Relaxed crystal structures

Ti9O17 (P-1), relaxed in r2SCAN+U:
{"group": "P-1", "cell": {"a": 5.552, "b": 7.138, "c": 14.78, "alpha": 96.51, "beta": 90.69, "gamma": 108.36}, "sites": [["Ti", "1a", 0, 0, 0], ["Ti", "1c", 0, 0.5, 0], ["Ti", "2i", 0.1576, 0.399, 0.7749], ["Ti", "2i", 0.1652, 0.9017, 0.7738], ["Ti", "2i", 0.252, 0.4093, 0.3385], ["Ti", "2i", 0.2609, 0.9103, 0.3436], ["Ti", "2i", 0.2964, 0.3107, 0.5418], ["Ti", "2i", 0.3032, 0.8104, 0.5451], ["Ti", "2i", 0.4192, 0.8027, 0.1174], ["Ti", "2i", 0.4274, 0.3, 0.1101], ["O", "2i", 0.0384, 0.8224, 0.4543], ["O", "2i", 0.0416, 0.1144, 0.7281], ["O", "2i", 0.0503, 0.6304, 0.1252], ["O", "2i", 0.0944, 0.7578, 0.6432], ["O", "2i", 0.1294, 0.2881, 0.0368], ["O", "2i", 0.1412, 0.6156, 0.3065], ["O", "2i", 0.1985, 0.2629, 0.2241], ["O", "2i", 0.2111, 0.0278, 0.8933], ["O", "2i", 0.2851, 0.686, 0.8049], ["O", "2i", 0.2948, 0.0157, 0.0788], ["O", "2i", 0.2924, 0.5317, 0.4772], ["O", "2i", 0.3481, 0.1882, 0.4051], ["O", "2i", 0.351, 0.6625, 0.987], ["O", "2i", 0.384, 0.449, 0.658], ["O", "2i", 0.4663, 0.1131, 0.5694], ["O", "2i", 0.4576, 0.413, 0.8439], ["O", "2i", 0.4885, 0.9487, 0.2495]]}
